Relaxed structures from a DFT study of one K atom on free-standing monolayer GaS with one S vacancy in the upper face

They can include metastable forms and reference structures, such as a clean host or a free molecule. Learned potentials proposed many of the starting structures, and made any amorphous part.

A slab (Ga32KS31, net moment 1 μB), relaxed in r2SCAN+rVV10:
64
Lattice="14.3082 0 0 -7.1541 12.3913 0 0 0 19" pbc="T T F"
S -7.133 12.376 6.18
S 3.601 0.009 6.313
S 1.772 3.155 6.317
S 5.306 9.276 6.315
S 8.946 9.265 6.31
S 7.165 0.017 6.427
S 10.745 0 6.419
S 5.366 3.108 6.4
S 8.952 3.09 6.422
S 12.525 3.083 6.42
S -0.026 6.213 6.389
S 3.555 6.206 6.392
S 7.145 6.187 6.4
S 10.721 6.175 6.426
S -1.8 9.299 6.369
S 1.76 9.305 6.388
Ga 1.764 1.046 7.311
Ga 7.13 10.335 7.31
Ga 12.616 0.974 7.443
Ga 3.554 4.133 7.441
Ga 5.35 7.245 7.439
Ga -3.605 10.34 7.386
Ga 5.345 1.035 7.452
Ga 8.97 1.03 7.505
Ga -0.002 4.146 7.466
Ga 7.161 4.125 7.479
Ga 10.746 4.106 7.505
Ga -1.805 7.245 7.465
Ga 1.761 7.243 7.459
Ga 8.929 7.243 7.45
Ga -0.023 10.329 7.466
Ga 3.562 10.318 7.464
Ga 1.472 1.134 9.747
Ga 6.912 10.545 9.748
Ga -3.666 10.377 9.819
Ga 13.048 0.73 9.853
Ga 9.022 1.02 9.944
Ga 5.314 1.058 9.893
Ga 3.561 4.142 9.879
Ga 7.174 4.116 9.918
Ga 10.78 4.067 9.944
Ga -0.028 4.158 9.911
Ga 5.346 7.233 9.877
Ga -1.832 7.265 9.903
Ga 1.748 7.251 9.899
Ga 8.894 7.257 9.891
Ga -0.054 10.345 9.903
Ga 3.539 10.336 9.909
S 3.37 0.069 10.849
S 8.781 9.433 10.849
S 10.88 -0.001 10.93
S -1.716 2.971 10.93
S 7.126 0.02 10.966
S 1.778 3.128 10.959
S 5.348 3.112 10.974
S 8.958 3.088 11.017
S -0.046 6.234 10.984
S 3.55 6.21 10.955
S 7.133 6.202 10.972
S 10.699 6.21 10.966
S 1.733 9.313 10.983
S 5.334 9.286 10.956
S -1.894 9.353 10.953
K -6.246 11.861 12.82

A slab (Ga32KS31, net moment 1 μB), relaxed in r2SCAN+rVV10:
64
Lattice="14.3082 0 0 -7.1541 12.3913 0 0 0 19" pbc="T T F"
S 7.169 12.346 6.181
S -5.303 9.243 6.267
S 5.333 9.24 6.268
S 7.164 0.011 6.435
S 10.746 0 6.355
S -1.761 3.104 6.365
S 1.781 3.089 6.385
S 5.367 3.08 6.404
S 8.961 3.08 6.405
S -3.553 6.173 6.39
S 0.011 6.204 6.38
S 3.571 6.167 6.385
S 7.167 6.161 6.376
S -1.771 9.297 6.373
S 1.787 9.295 6.362
S -3.574 12.387 6.375
Ga 7.17 10.276 7.265
Ga 1.725 0.979 7.408
Ga 12.603 0.991 7.373
Ga 1.796 7.235 7.446
Ga 5.371 7.217 7.409
Ga 8.957 7.226 7.419
Ga -3.582 10.313 7.421
Ga 3.601 10.315 7.391
Ga 5.342 1.019 7.484
Ga 8.987 1.017 7.475
Ga 0.01 4.139 7.467
Ga 3.565 4.104 7.466
Ga 7.163 4.104 7.466
Ga 10.763 4.107 7.461
Ga -1.774 7.236 7.451
Ga 0.01 10.318 7.46
Ga 7.196 10.473 9.703
Ga 1.349 0.986 9.846
Ga 13.001 1.033 9.796
Ga 5.388 7.202 9.848
Ga 3.632 10.35 9.827
Ga 5.273 1.025 9.925
Ga 9.031 1.033 9.919
Ga 3.555 4.106 9.903
Ga 7.16 4.091 9.905
Ga 10.768 4.117 9.898
Ga 0.014 4.19 9.913
Ga 8.939 7.235 9.86
Ga -1.785 7.268 9.89
Ga 1.808 7.266 9.886
Ga 0.009 10.344 9.895
Ga -3.618 10.354 9.864
S 3.357 0.026 10.9
S 10.988 0.029 10.868
S -3.572 6.211 10.948
S 3.589 6.206 10.95
S 7.165 6.179 10.945
S 1.841 9.347 10.949
S 5.438 9.313 10.856
S 8.889 9.319 10.904
S 7.164 0.018 10.956
S -1.746 3.096 10.955
S 1.76 3.087 10.958
S 5.352 3.09 10.992
S 8.975 3.091 10.989
S 0.013 6.264 10.978
S -1.809 9.342 10.958
K 6.344 11.644 12.819

A slab (Ga32KS31, net moment 1 μB), relaxed in r2SCAN+rVV10:
64
Lattice="14.3082 0 0 -7.1541 12.3913 0 0 0 19" pbc="T T F"
S -7.11 12.368 6.108
S 8.956 9.254 6.247
S -1.778 3.077 6.339
S 1.779 3.137 6.265
S 5.37 3.095 6.332
S -0.022 6.198 6.322
S 3.558 6.196 6.317
S 7.151 6.176 6.329
S -1.803 9.287 6.312
S 1.757 9.29 6.307
S 5.321 9.267 6.252
S -3.546 12.382 6.25
S 3.594 12.386 6.343
S 7.166 0.003 6.355
S 8.954 3.079 6.354
S 10.723 6.163 6.363
Ga 7.148 10.332 7.244
Ga 1.782 1.029 7.27
Ga 12.629 0.968 7.347
Ga -3.603 10.33 7.345
Ga 5.348 1.022 7.39
Ga 8.967 1.017 7.43
Ga 0.001 4.131 7.401
Ga 3.562 4.124 7.375
Ga 7.162 4.114 7.409
Ga 10.751 4.091 7.434
Ga -1.801 7.231 7.402
Ga 1.764 7.23 7.386
Ga 5.355 7.229 7.363
Ga 8.933 7.233 7.39
Ga -0.022 10.318 7.396
Ga 3.56 10.306 7.367
Ga 13.149 0.744 9.728
Ga 1.529 1.113 9.725
Ga 6.971 10.544 9.687
Ga 5.283 1.035 9.831
Ga -0.017 4.141 9.846
Ga 3.566 4.13 9.813
Ga 7.17 4.107 9.848
Ga 1.748 7.235 9.828
Ga 5.349 7.194 9.801
Ga -1.831 7.251 9.838
Ga 8.895 7.271 9.831
Ga -0.061 10.331 9.835
Ga 3.521 10.32 9.803
Ga -3.677 10.376 9.783
Ga 8.982 1.016 9.869
Ga 10.785 4.051 9.873
S 3.381 0.055 10.823
S 5.33 9.277 10.847
S 8.778 9.422 10.814
S 3.71 12.38 10.818
S 7.113 0.005 10.9
S 12.599 2.941 10.858
S 1.788 3.126 10.898
S 5.351 3.099 10.904
S 8.957 3.076 10.948
S -0.041 6.219 10.916
S 3.552 6.202 10.892
S 7.135 6.191 10.907
S 10.699 6.192 10.893
S -1.888 9.335 10.889
S 1.737 9.301 10.909
K 5.93 11.627 12.892

A slab (Ga32KS31, net moment 1 μB), relaxed in r2SCAN+rVV10:
64
Lattice="14.3082 0 0 -7.1541 12.3913 0 0 0 19" pbc="T T F"
K 5.271 11.376 6.028
S -7.103 12.364 8.246
S 1.788 3.139 8.285
S 5.381 3.1 8.344
S -0.01 6.203 8.344
S 3.572 6.205 8.344
S -1.792 9.295 8.338
S 8.947 9.271 8.308
S -3.541 12.388 8.281
S 7.178 0.006 8.375
S -1.766 3.057 8.395
S 8.967 3.083 8.37
S 7.161 6.186 8.352
S 10.733 6.168 8.383
S 1.787 9.304 8.359
S 5.339 9.287 8.368
S 3.612 12.384 8.461
Ga 5.358 1.029 9.42
Ga 1.836 1.065 9.368
Ga 0.019 4.139 9.442
Ga 3.574 4.125 9.402
Ga 7.171 4.119 9.434
Ga -1.791 7.236 9.434
Ga 1.773 7.229 9.43
Ga 5.368 7.195 9.433
Ga 8.947 7.233 9.436
Ga -3.588 10.338 9.395
Ga -0.016 10.324 9.439
Ga 7.183 10.323 9.441
Ga 8.937 1.046 9.492
Ga 12.645 0.997 9.529
Ga 10.758 4.101 9.475
Ga 3.552 10.295 9.519
Ga 1.518 1.098 11.823
Ga 3.569 4.13 11.841
Ga -3.671 10.379 11.835
Ga 13.096 0.7 11.925
Ga 5.296 1.036 11.861
Ga 9.024 1.008 11.929
Ga -0.009 4.138 11.888
Ga 7.184 4.114 11.874
Ga 10.8 4.056 11.914
Ga 1.757 7.24 11.872
Ga 5.36 7.234 11.87
Ga -1.82 7.255 11.871
Ga 8.905 7.287 11.876
Ga -0.047 10.335 11.879
Ga 6.956 10.566 11.891
Ga 3.549 10.322 11.955
S 7.129 0.012 12.922
S 3.411 0.059 12.86
S -1.701 2.965 12.906
S 1.799 3.138 12.936
S 5.362 3.105 12.915
S -0.034 6.221 12.94
S 3.559 6.199 12.911
S 7.147 6.191 12.929
S 10.711 6.198 12.917
S -1.874 9.337 12.915
S 8.814 9.413 12.88
S 3.714 12.39 12.918
S 8.966 3.085 12.969
S 1.727 9.293 12.965
S 5.332 9.26 12.972

A slab (Ga32KS31, net moment 1 μB), relaxed in r2SCAN+rVV10:
64
Lattice="14.3082 0 0 -7.1541 12.3913 0 0 0 19" pbc="T T F"
K 12.433 1.08 6.019
S 3.596 0.001 8.302
S 1.778 3.129 8.306
S 5.374 3.096 8.349
S 3.563 6.198 8.342
S 7.156 6.182 8.35
S -1.799 9.295 8.345
S 5.328 9.279 8.303
S 8.948 9.269 8.3
S -7.124 12.368 8.252
S 7.176 0.009 8.387
S 8.966 3.08 8.379
S -0.018 6.197 8.351
S 10.731 6.165 8.385
S 1.774 9.3 8.351
S 12.537 3.056 8.46
S 3.617 12.39 8.458
Ga 1.805 1.05 9.393
Ga 5.351 1.027 9.431
Ga 3.573 4.129 9.409
Ga 7.159 4.123 9.436
Ga -1.796 7.238 9.442
Ga 1.772 7.232 9.426
Ga 5.36 7.225 9.408
Ga 8.937 7.236 9.431
Ga -3.599 10.334 9.401
Ga -0.016 10.321 9.442
Ga 7.143 10.292 9.39
Ga 8.946 1.036 9.503
Ga 10.726 4.12 9.503
Ga 0.039 4.155 9.476
Ga 3.572 10.273 9.473
Ga 12.636 0.96 9.588
Ga 3.566 4.13 11.848
Ga 5.357 7.231 11.847
Ga -3.674 10.378 11.838
Ga 6.956 10.53 11.849
Ga 5.293 1.034 11.872
Ga 9.031 1.005 11.94
Ga 1.504 1.097 11.852
Ga -0.011 4.145 11.92
Ga 7.181 4.109 11.877
Ga 10.793 4.062 11.941
Ga 1.757 7.242 11.869
Ga -1.823 7.258 11.88
Ga 8.902 7.282 11.871
Ga -0.046 10.335 11.88
Ga 3.557 10.323 11.918
Ga 13.118 0.683 11.97
S 7.13 0.011 12.928
S 3.406 0.055 12.872
S -1.709 2.976 12.923
S 5.36 3.105 12.922
S 3.56 6.202 12.907
S 7.142 6.19 12.921
S 10.706 6.204 12.928
S -1.874 9.339 12.921
S 8.807 9.406 12.871
S 3.724 12.377 12.922
S 1.8 3.142 12.956
S 8.96 3.082 12.981
S -0.034 6.232 12.952
S 1.738 9.299 12.95
S 5.331 9.256 12.953

A slab (Ga32KS31, net moment 1 μB), relaxed in r2SCAN+rVV10:
64
Lattice="14.3082 0 0 -7.1541 12.3913 0 0 0 19" pbc="T T F"
K 5.256 11.302 6.008
S -1.787 3.12 8.338
S -5.343 9.282 8.333
S 7.101 12.359 8.277
S 7.127 0.009 8.407
S 1.764 3.067 8.419
S 5.34 3.084 8.397
S 8.928 3.099 8.379
S -3.571 6.198 8.377
S 0.011 6.202 8.375
S 3.57 6.169 8.407
S 7.147 6.185 8.379
S -1.778 9.301 8.375
S 1.799 9.301 8.376
S 5.343 9.266 8.379
S -3.617 12.387 8.418
S 3.543 12.39 8.384
Ga 10.736 4.128 9.445
Ga 8.943 7.235 9.443
Ga 1.709 0.987 9.513
Ga 5.322 1.027 9.497
Ga 8.906 1.05 9.477
Ga 12.525 1.063 9.461
Ga -0.011 4.141 9.479
Ga 3.549 4.097 9.498
Ga 7.13 4.118 9.464
Ga -1.776 7.236 9.453
Ga 1.788 7.231 9.468
Ga 5.361 7.191 9.476
Ga -3.576 10.312 9.477
Ga 0.001 10.325 9.468
Ga 3.565 10.321 9.491
Ga 7.183 10.31 9.456
Ga 1.235 0.716 11.923
Ga 5.272 1.012 11.936
Ga 9.007 1.039 11.917
Ga 12.829 1.097 11.91
Ga 0.009 4.147 11.925
Ga 3.511 4.063 11.938
Ga 7.123 4.114 11.904
Ga 10.741 4.13 11.883
Ga -1.763 7.245 11.894
Ga 8.946 7.239 11.881
Ga 1.817 7.26 11.908
Ga 5.401 7.284 11.915
Ga -3.561 10.328 11.923
Ga 0.039 10.337 11.907
Ga 3.664 10.379 11.92
Ga 7.359 10.557 11.905
S 10.899 0.065 12.914
S 1.71 2.978 12.93
S -3.564 6.205 12.937
S 5.503 9.407 12.914
S -3.727 12.386 12.927
S 7.165 0.015 12.95
S 5.34 3.084 12.992
S 8.943 3.11 12.958
S -1.794 3.152 12.989
S 0.029 6.231 12.971
S 3.595 6.202 12.95
S 7.163 6.193 12.955
S -5.325 9.264 12.986
S -1.747 9.305 12.971
S 1.858 9.336 12.967

A slab (Ga32KS31, net moment 1 μB), relaxed in r2SCAN+rVV10:
64
Lattice="14.3082 0 0 -7.1541 12.3913 0 0 0 19" pbc="T T F"
Ga 12.411 1.094 5.522
S -7.065 12.339 6.941
S 1.808 3.109 7.145
S 8.947 3.094 7.14
S -3.566 6.21 7.138
S 0.035 6.203 7.144
S -5.312 9.251 7.133
S -1.747 9.268 7.145
S 1.799 9.258 7.144
S 5.365 9.27 7.145
S -3.514 12.365 7.132
S -0.007 12.373 7.138
S -1.777 3.134 7.203
S 5.385 3.089 7.168
S 3.601 6.181 7.181
S 7.171 6.182 7.167
S 3.55 12.362 7.203
Ga 1.769 0.983 8.044
Ga 7.187 10.367 8.044
Ga 5.395 1.018 8.228
Ga 8.945 1.016 8.196
Ga -0.003 4.14 8.21
Ga 3.598 4.114 8.242
Ga 7.18 4.115 8.233
Ga 10.746 4.135 8.196
Ga -1.763 7.205 8.222
Ga 1.801 7.22 8.239
Ga 5.39 7.218 8.242
Ga 8.968 7.209 8.228
Ga -3.529 10.298 8.202
Ga 0.032 10.314 8.222
Ga 3.566 10.323 8.211
K 12.681 0.939 9.417
Ga 1.762 0.866 10.538
Ga 7.284 10.431 10.539
Ga 8.941 0.996 10.635
Ga 10.762 4.149 10.635
Ga -3.514 10.289 10.636
Ga 5.381 1.02 10.66
Ga 0.019 4.126 10.659
Ga 3.577 4.085 10.679
Ga 7.153 4.13 10.681
Ga -1.754 7.198 10.669
Ga 1.808 7.216 10.673
Ga 5.404 7.25 10.68
Ga 8.96 7.22 10.661
Ga 0.043 10.31 10.669
Ga 3.59 10.311 10.659
S -1.785 3.092 11.64
S 3.583 12.389 11.639
S 1.762 2.945 11.664
S 8.968 3.082 11.727
S -3.568 6.208 11.746
S 3.604 6.179 11.738
S -5.349 9.324 11.687
S -1.748 9.269 11.738
S 5.484 9.392 11.664
S -3.596 12.361 11.687
S -0.007 12.375 11.746
S 5.375 3.077 11.756
S 0.041 6.178 11.758
S 7.176 6.197 11.756
S 1.823 9.266 11.757
Ga 11.161 1.816 13.478

A slab (Ga32KS31, net moment 1 μB), relaxed in r2SCAN+rVV10:
64
Lattice="14.3082 0 0 -7.1541 12.3913 0 0 0 19" pbc="T T F"
Ga 1.909 11.472 5.915
S 0.071 0.006 7.61
S -1.763 3.215 7.745
S 3.486 12.361 7.728
S 3.655 0.022 7.813
S 1.824 3.147 7.807
S 5.407 3.139 7.832
S 8.976 3.135 7.841
S 3.627 6.228 7.841
S 7.198 6.233 7.845
S -3.552 6.272 7.837
S 0.054 6.264 7.803
S -5.288 9.3 7.827
S -1.723 9.332 7.826
S 5.391 9.328 7.832
S 7.17 0.031 7.908
S 1.813 9.314 7.875
Ga 1.738 1.007 8.699
Ga 7.228 10.468 8.719
Ga -0.041 4.16 8.822
Ga 10.847 4.168 8.844
Ga 5.351 1.102 8.927
Ga 9.007 1.08 8.919
Ga 3.599 4.15 8.898
Ga 7.201 4.168 8.915
Ga 1.821 7.209 8.916
Ga -1.739 7.257 8.897
Ga 5.416 7.269 8.914
Ga 8.988 7.265 8.926
Ga -3.517 10.353 8.893
Ga 3.614 10.384 8.908
Ga 0.014 10.335 8.972
K 12.567 1.049 9.824
Ga 1.769 0.958 11.199
Ga 7.277 10.48 11.216
Ga 3.611 4.137 11.336
Ga 0.043 4.158 11.273
Ga 10.78 4.157 11.303
Ga -1.728 7.252 11.344
Ga 5.433 7.284 11.349
Ga -3.501 10.347 11.332
Ga 5.4 1.078 11.363
Ga 9.036 1.088 11.371
Ga 7.195 4.172 11.356
Ga 1.836 7.264 11.352
Ga 8.986 7.27 11.356
Ga 0.058 10.353 11.401
Ga 3.649 10.392 11.354
S 1.795 3.025 12.332
S -1.713 3.105 12.327
S 3.564 0.031 12.375
S 7.206 0.05 12.419
S 10.832 0.041 12.389
S 5.401 3.136 12.434
S 8.992 3.151 12.424
S -3.526 6.232 12.415
S 0.064 6.215 12.407
S 3.63 6.225 12.407
S 7.199 6.24 12.438
S -1.737 9.317 12.445
S 1.869 9.324 12.425
S -5.337 9.386 12.383
S 5.501 9.415 12.355
Ga 13.176 0.783 13.085

A slab (Ga32KS31, net moment 1 μB), relaxed in r2SCAN+rVV10:
64
Lattice="14.3082 0 0 -7.1541 12.3913 0 0 0 19" pbc="T T F"
K 12.643 1.675 6.174
Ga 1.68 11.323 6.208
S -6.998 12.313 7.773
S 3.42 12.323 7.83
S -5.244 9.226 8.048
S 5.426 9.284 7.974
S -3.502 12.387 8.042
S 7.161 0.01 8.144
S 1.751 3.131 8.122
S 5.396 3.114 8.094
S 9.031 3.16 8.118
S -0.003 6.121 8.147
S 3.612 6.19 8.115
S 7.218 6.199 8.108
S -1.711 9.261 8.109
S 1.802 9.255 8.101
S -3.473 6.132 8.165
Ga 1.726 0.955 9.015
S 12.536 2.758 8.992
Ga 3.673 10.363 9.039
Ga 7.245 10.418 8.961
Ga 9.022 1.069 9.125
Ga 5.422 7.269 9.14
Ga -3.516 10.33 9.145
Ga 5.322 1.065 9.188
Ga 3.583 4.111 9.181
Ga 7.189 4.141 9.187
Ga 1.799 7.158 9.19
Ga 9.029 7.218 9.184
Ga 0.022 10.307 9.221
Ga -1.73 7.217 9.25
Ga 0.055 4.13 9.392
Ga 10.751 4.149 9.391
Ga 1.46 0.853 11.446
Ga 12.971 1.353 11.369
Ga 7.367 10.59 11.434
Ga 3.748 10.468 11.459
Ga 5.346 1.06 11.627
Ga 9.053 1.134 11.558
Ga 3.561 4.092 11.624
Ga 7.182 4.159 11.633
Ga 1.865 7.324 11.634
Ga 5.451 7.337 11.575
Ga 9.006 7.295 11.623
Ga -3.499 10.379 11.589
Ga 0.094 10.385 11.64
Ga -1.715 7.29 11.705
Ga 0.109 4.286 11.801
Ga 10.73 4.261 11.798
S 11.032 0.206 12.337
S 5.547 9.493 12.524
S 3.499 0.042 12.604
S 7.243 0.077 12.626
S 3.652 6.24 12.626
S -5.319 9.386 12.626
S 1.976 9.438 12.609
S 1.794 2.966 12.666
S 5.384 3.126 12.691
S 7.196 6.255 12.662
S -1.702 9.384 12.709
S 8.94 3.125 12.761
S -1.727 3.251 12.769
S -3.537 6.343 12.815
S 0.115 6.367 12.826

A slab (Ga32KS31, net moment 1 μB), relaxed in r2SCAN+rVV10:
64
Lattice="14.3082 0 0 -7.1541 12.3913 0 0 0 19" pbc="T T F"
K -0.069 4.284 5.913
Ga 12.222 0.87 7.088
S -7.014 12.334 7.973
S -1.777 3.231 8.249
S 3.652 0.005 8.335
S 1.795 3.125 8.31
S -3.59 6.24 8.344
S -5.336 9.29 8.321
S 7.247 0.006 8.424
S 5.379 3.106 8.382
S 8.932 3.067 8.378
S 0.045 6.245 8.389
S 3.591 6.221 8.408
S 7.154 6.215 8.367
S -1.731 9.31 8.373
S 5.322 9.343 8.386
S 1.84 9.371 8.409
S 11.064 0.207 9.26
Ga 1.708 0.964 9.268
Ga 7.173 10.459 9.283
Ga -0.02 4.111 9.427
Ga 3.581 4.131 9.445
Ga 10.743 4.143 9.373
Ga -1.8 7.247 9.436
Ga 8.939 7.27 9.438
Ga -3.559 10.329 9.411
Ga 5.404 1.027 9.452
Ga 7.165 4.154 9.456
Ga 1.823 7.295 9.481
Ga 5.395 7.279 9.462
Ga 0.034 10.34 9.507
Ga 8.937 1.088 9.617
Ga 3.603 10.31 9.628
Ga 12.514 0.627 11.702
Ga 1.621 0.77 11.744
Ga 7.182 10.748 11.724
Ga -0.035 4.018 11.834
Ga 10.688 4.09 11.813
Ga -3.578 10.298 11.85
Ga 5.336 1.016 11.888
Ga 3.519 4.064 11.881
Ga 7.136 4.157 11.901
Ga -1.798 7.182 11.873
Ga 1.75 7.194 11.921
Ga 5.393 7.317 11.903
Ga 8.911 7.287 11.875
Ga 8.852 1.041 12.033
Ga 3.509 10.245 12.045
Ga -0.009 10.299 11.957
S 12.471 2.862 12.679
S 1.707 2.897 12.844
S 5.336 3.092 12.946
S -0.035 6.081 12.927
S 3.577 6.176 12.919
S 10.709 6.168 12.907
S 5.488 9.434 12.918
S 8.871 9.399 12.864
S -3.639 12.369 12.888
S 8.917 3.151 13.01
S 7.144 6.23 12.964
S -1.817 9.241 12.955
S 3.492 12.342 13.031
S 1.718 9.203 13.087
S -0.092 12.359 13.053

A slab (Ga32KS31, net moment 1 μB), relaxed in r2SCAN+rVV10:
64
Lattice="14.3082 0 0 -7.1541 12.3913 0 0 0 19" pbc="T T F"
S -0.075 0.344 6.607
S 5.06 9.126 6.758
S -1.886 3.348 6.939
S 10.653 0.006 7.013
S 1.598 9.268 7.019
S 7.083 0.015 7.105
S 5.312 3.1 7.135
S 8.88 3.128 7.09
S 3.514 6.121 7.149
S -0.044 6.231 7.088
S 1.765 3.117 7.177
S 7.135 6.211 7.228
S 10.693 6.253 7.197
S -1.828 9.29 7.181
S 8.855 9.347 7.163
S -3.627 12.367 7.245
Ga 12.521 1.229 7.785
Ga 3.463 10.208 7.94
Ga 1.534 0.966 8.052
Ga 8.912 1.039 8.129
Ga 5.256 7.342 8.095
Ga 5.339 1.06 8.235
Ga 7.099 4.102 8.221
Ga 10.662 4.142 8.177
Ga -0.056 4.171 8.152
Ga -1.777 7.225 8.248
Ga 1.748 7.233 8.16
Ga 8.92 7.257 8.185
Ga -3.582 10.297 8.191
Ga -0.031 10.364 8.203
Ga 3.53 4.108 8.258
K 6.263 10.896 8.673
Ga 8.612 9.528 9.511
Ga 12.67 1.194 10.316
Ga 3.601 10.337 10.44
Ga 1.274 0.791 10.543
Ga 8.96 1.045 10.566
Ga -0.018 4.142 10.598
Ga 10.704 4.092 10.601
Ga 1.81 7.244 10.603
Ga 5.37 7.305 10.551
Ga 0.067 10.355 10.627
Ga 5.325 1.027 10.663
Ga 3.526 4.057 10.674
Ga 7.114 4.085 10.654
Ga -1.73 7.205 10.675
Ga 8.973 7.302 10.912
Ga -3.55 10.24 10.931
S 10.896 0.045 11.43
Ga 7.534 10.669 11.522
S 3.424 0.011 11.599
S 1.674 2.944 11.614
S 12.505 3.087 11.646
S 5.45 9.408 11.593
S 7.177 0.012 11.704
S 8.932 3.08 11.705
S -3.521 6.134 11.718
S 0.054 6.185 11.723
S 3.589 6.2 11.659
S 7.112 6.201 11.671
S 1.879 9.332 11.651
S 5.331 3.074 11.774
S -1.654 9.268 11.761
S -5.074 9.133 12.393

A slab (Ga32KS31, net moment 1 μB), relaxed in r2SCAN+rVV10:
64
Lattice="14.3082 0 0 -7.1541 12.3913 0 0 0 19" pbc="T T F"
S 7.122 12.368 6.18
S 10.697 0.004 6.314
S -1.783 3.147 6.32
S -5.315 9.268 6.313
S 5.35 9.258 6.307
S 7.133 0.012 6.427
S 1.771 3.077 6.421
S 5.345 3.086 6.422
S 8.931 3.102 6.4
S -3.565 6.2 6.392
S 0.014 6.206 6.388
S 3.575 6.169 6.425
S 7.152 6.181 6.399
S -1.77 9.299 6.387
S 1.789 9.293 6.368
S -3.602 12.387 6.417
Ga 12.535 1.038 7.313
Ga 7.168 10.325 7.305
Ga 1.681 0.968 7.444
Ga 10.744 4.127 7.442
Ga 5.367 7.236 7.448
Ga 8.947 7.238 7.439
Ga 3.594 10.334 7.385
Ga 5.327 1.024 7.504
Ga 8.952 1.03 7.452
Ga -0.009 4.14 7.468
Ga 3.551 4.1 7.506
Ga 7.136 4.119 7.478
Ga -1.772 7.237 7.459
Ga 1.793 7.238 7.465
Ga -3.572 10.313 7.463
Ga 0.012 10.324 7.465
Ga 7.382 10.532 9.741
Ga 12.83 1.131 9.75
Ga 3.657 10.371 9.818
Ga 1.243 0.728 9.852
Ga 5.274 1.014 9.943
Ga 8.985 1.052 9.894
Ga 3.517 4.062 9.944
Ga 7.123 4.11 9.918
Ga 10.736 4.137 9.881
Ga 0.018 4.154 9.913
Ga -1.759 7.247 9.899
Ga 5.402 7.249 9.89
Ga 8.95 7.228 9.877
Ga 1.821 7.259 9.903
Ga -3.552 10.332 9.908
Ga 0.042 10.339 9.903
S 10.931 0.063 10.848
S 5.516 9.425 10.849
S 1.706 2.969 10.933
S -3.739 12.386 10.928
S 7.171 0.014 10.965
S -1.789 3.125 10.962
S 5.339 3.082 11.017
S 8.949 3.105 10.975
S -3.562 6.206 10.956
S 0.034 6.231 10.985
S 3.598 6.205 10.966
S 7.164 6.196 10.972
S -5.348 9.281 10.955
S -1.746 9.309 10.982
S 1.883 9.349 10.952
K 6.247 11.852 12.82

A slab (Ga32KS31, net moment 1 μB), relaxed in r2SCAN+rVV10:
64
Lattice="14.3082 0 0 -7.1541 12.3913 0 0 0 19" pbc="T T F"
Ga 12.399 1.103 6.015
S -7.087 12.352 7.479
S -1.807 3.21 7.643
S 3.471 12.351 7.645
S 7.115 0.006 7.718
S 1.782 3.12 7.682
S 5.356 3.103 7.711
S 8.918 3.111 7.696
S 0.006 6.223 7.692
S 3.573 6.197 7.718
S 7.145 6.201 7.711
S 10.706 6.225 7.718
S -5.348 9.273 7.701
S -1.785 9.291 7.693
S 1.767 9.274 7.693
S 5.343 9.288 7.683
S -3.55 12.386 7.7
Ga 1.73 1.001 8.609
Ga 7.151 10.392 8.612
Ga 8.938 1.028 8.743
Ga -0.036 4.149 8.733
Ga 10.732 4.136 8.743
Ga 3.542 10.347 8.734
Ga 5.356 1.043 8.793
Ga 3.569 4.13 8.779
Ga 7.143 4.137 8.784
Ga -1.789 7.23 8.774
Ga 1.777 7.235 8.783
Ga 5.361 7.235 8.779
Ga 8.928 7.23 8.793
Ga -3.562 10.317 8.765
Ga -0.002 10.325 8.774
K 12.551 1.015 9.762
Ga 1.717 0.924 11.103
Ga 7.211 10.447 11.105
Ga 5.351 1.044 11.224
Ga 8.953 1.051 11.201
Ga -0.014 4.119 11.186
Ga 3.563 4.108 11.218
Ga 7.14 4.138 11.226
Ga 10.72 4.111 11.202
Ga -1.782 7.22 11.216
Ga 1.783 7.231 11.213
Ga 8.925 7.235 11.224
Ga 5.377 7.251 11.218
Ga -3.554 10.312 11.2
Ga 0.01 10.324 11.216
Ga 3.579 10.342 11.186
S 10.759 0 12.228
S 1.745 2.991 12.223
S -1.775 3.072 12.228
S -5.394 9.353 12.249
S 5.436 9.383 12.223
S 7.148 0.005 12.282
S 5.35 3.1 12.309
S 8.929 3.105 12.296
S 0.009 6.181 12.283
S 3.577 6.195 12.283
S 7.144 6.208 12.309
S 10.723 6.198 12.281
S -1.782 9.289 12.296
S 1.805 9.291 12.283
S -3.643 12.385 12.25
Ga 13.062 0.716 12.985

A slab (Ga32KS31, net moment 1 μB), relaxed in r2SCAN+rVV10:
64
Lattice="14.3082 0 0 -7.1541 12.3913 0 0 0 19" pbc="T T F"
S -7.09 12.362 6.261
S -1.759 3.1 6.448
S -5.293 9.267 6.404
S -3.512 12.353 6.404
S 3.596 12.376 6.447
S 1.806 3.084 6.484
S 5.374 3.093 6.493
S 8.951 3.101 6.486
S -3.537 6.197 6.455
S 0.049 6.17 6.49
S 3.62 6.178 6.545
S 7.169 6.202 6.493
S -1.713 9.257 6.458
S 1.842 9.274 6.49
S 5.393 9.297 6.483
S 0.025 12.367 6.454
Ga 1.809 0.961 7.464
Ga 5.384 1.004 7.523
Ga 8.965 1.01 7.508
Ga 12.625 0.979 7.457
Ga 7.161 4.134 7.541
Ga 10.769 4.133 7.509
Ga -1.739 7.205 7.549
Ga 8.983 7.238 7.522
Ga -3.513 10.297 7.498
Ga 0.051 10.306 7.549
Ga 7.233 10.355 7.463
Ga 0.014 4.105 7.569
Ga 3.574 4.096 7.584
Ga 1.817 7.219 7.579
Ga 5.401 7.259 7.583
Ga 3.612 10.337 7.568
Ga 1.584 0.661 9.887
Ga 8.969 0.963 9.929
Ga 10.812 4.153 9.931
Ga -3.486 10.281 9.944
Ga 7.38 10.7 9.886
Ga 5.354 1.002 9.959
Ga 3.526 4.047 10.025
Ga -0.014 4.063 10.014
Ga 7.068 4.188 9.982
Ga -1.729 7.192 9.995
Ga 1.822 7.216 10.012
Ga 5.419 7.325 10.024
Ga 8.97 7.265 9.959
Ga 0.068 10.304 9.994
Ga 3.635 10.382 10.012
S 10.753 0.057 11.018
S 1.705 2.848 10.989
S 8.949 3.102 10.952
S 12.488 3.065 11.023
S -3.566 6.204 11.042
S -5.323 9.337 10.991
S 5.547 9.502 10.988
S -3.587 12.343 10.992
S 0.005 12.389 11.042
S 5.356 3.065 11.078
S 0.054 6.152 11.08
S 3.619 6.179 11.059
S 7.184 6.231 11.078
S -1.718 9.26 11.059
S 1.86 9.28 11.079
K 13.572 0.435 12.48
Ga 10.595 2.147 12.739
